Relaxed point defects in Ag6SiSO8 (I41/amd)

Each is one defect in a periodic cell, named by the atoms that it adds and removes. Nearby atoms may have rearranged, and its site needn't be the most stable one. Unless it was free, the lattice is the bulk crystal's, which may come from another functional.

As in place of one S atom (Ag24AsO32S3Si4, charge -1), relaxed in r2SCAN:
64
Lattice="-6.9337 -6.9337 0 6.9337 -6.9337 0 3.4669 -3.4669 9.0276" pbc="T T T"
Ag -5.463 -6.932 0.004
O -1.361 -8.666 1.34
O 1.36 -8.667 1.329
O 5.589 -8.667 1.32
O 1.376 -1.733 1.347
O 3.505 -10.913 1.384
O -3.43 -6.404 1.435
O 3.443 -6.411 1.386
O 3.444 -3.988 1.429
Ag 0.001 -12.129 1.942
Ag 0.002 -5.194 1.955
Si -0.001 -8.669 2.256
S -3.443 -5.177 2.257
S 3.456 -5.212 2.256
Si 0.01 -1.726 2.254
Ag -3.461 -8.666 2.569
Ag 3.473 -8.664 2.555
O 2.264 -12.097 3.081
O -2.246 -5.161 3.128
O 2.258 -5.226 3.127
O 4.681 -5.224 3.08
O 0 -10.029 3.172
O 0.002 -7.308 3.183
O 6.933 -7.295 3.164
O 0 -3.081 3.188
Ag 1.735 -14.131 4.508
Ag -1.727 -10.133 4.518
Ag 1.725 -10.125 4.523
Ag 5.216 -10.072 4.532
Ag -1.723 -7.251 4.516
Ag 1.724 -7.258 4.522
Ag 5.206 -7.208 4.515
Ag 1.719 -3.15 4.523
O 3.487 -14.254 5.833
O -1.404 -12.135 5.809
O 1.388 -12.135 5.799
O -3.488 -10.016 5.834
O 3.484 -10.02 5.84
O 3.452 -7.323 5.832
O 5.722 -12.137 5.914
O 1.209 -5.206 5.92
Ag -0.004 -8.706 6.493
Ag 6.929 -8.633 6.49
Si 3.464 -15.601 6.77
As -0.005 -12.138 6.771
Si 3.463 -8.668 6.77
S -0.004 -5.202 6.769
Ag 3.426 -12.137 7.046
Ag 3.503 -5.204 7.051
O 6.929 -10.923 7.618
O -0.007 -6.41 7.624
O 2.115 -15.618 7.703
O -0.007 -13.537 7.734
O 0.001 -10.743 7.74
O 4.808 -8.688 7.71
O -2.122 -8.648 7.706
O 2.111 -8.644 7.698
Ag 1.999 -13.86 9.023
Ag 4.882 -13.857 9.022
Ag 2.008 -10.404 9.018
Ag 4.875 -10.417 9.015
Ag 8.984 -10.412 9.015
Ag 2.06 -6.918 9.009
Ag 4.927 -6.932 9.026

As in place of one S atom (Ag24AsO32S3Si4, atomic moments summing to 1 μB), relaxed in r2SCAN:
64
Lattice="-6.9337 -6.9337 0 6.9337 -6.9337 0 3.4669 -3.4669 9.0276" pbc="T T T"
Ag -5.466 -6.929 0.003
O -1.36 -8.667 1.327
O 1.351 -8.668 1.322
O 5.595 -8.666 1.306
O 1.373 -1.731 1.337
O 3.51 -10.911 1.382
O -3.425 -6.403 1.434
O 3.441 -6.414 1.383
O 3.443 -3.989 1.431
Ag 0.004 -12.128 1.954
Ag 0.006 -5.196 1.971
Si -0.007 -8.671 2.256
S -3.439 -5.175 2.257
S 3.457 -5.215 2.257
Si 0.01 -1.723 2.252
Ag 3.471 -8.664 2.54
Ag -3.46 -8.665 2.558
O 2.267 -12.095 3.08
O -2.241 -5.158 3.131
O 2.259 -5.23 3.13
O 4.683 -5.229 3.082
O -0.004 -10.027 3.181
O -0.002 -7.315 3.19
O 6.932 -7.298 3.173
O -0.001 -3.076 3.193
Ag 1.735 -14.131 4.513
Ag -1.729 -10.13 4.522
Ag 1.725 -10.125 4.527
Ag 5.218 -10.073 4.529
Ag 1.723 -7.256 4.523
Ag -1.723 -7.249 4.516
Ag 5.207 -7.213 4.519
Ag 1.721 -3.153 4.523
O 3.49 -14.258 5.826
O -1.403 -12.138 5.798
O 1.39 -12.135 5.803
O -3.482 -10.014 5.828
O 3.489 -10.015 5.831
O 3.458 -7.326 5.825
O 5.72 -12.135 5.91
O 1.208 -5.204 5.922
Ag -0.004 -8.7 6.499
Ag 6.928 -8.638 6.497
As -0.008 -12.138 6.771
S 6.927 -12.135 6.769
Si -3.468 -8.668 6.769
Si 3.467 -8.668 6.771
Ag 3.431 -12.138 7.041
Ag 3.5 -5.203 7.042
O 6.924 -10.922 7.62
O -0.011 -6.41 7.626
O 2.117 -15.619 7.705
O -0.014 -13.536 7.738
O -0.006 -10.742 7.742
O 4.805 -8.687 7.723
O -2.126 -8.648 7.717
O 2.116 -8.645 7.704
Ag 1.998 -13.867 9.02
Ag 4.883 -13.857 9.024
Ag 2.009 -10.403 9.015
Ag 4.874 -10.419 9.017
Ag 8.981 -10.407 9.015
Ag 2.059 -6.92 9.009
Ag 4.923 -6.932 9.025
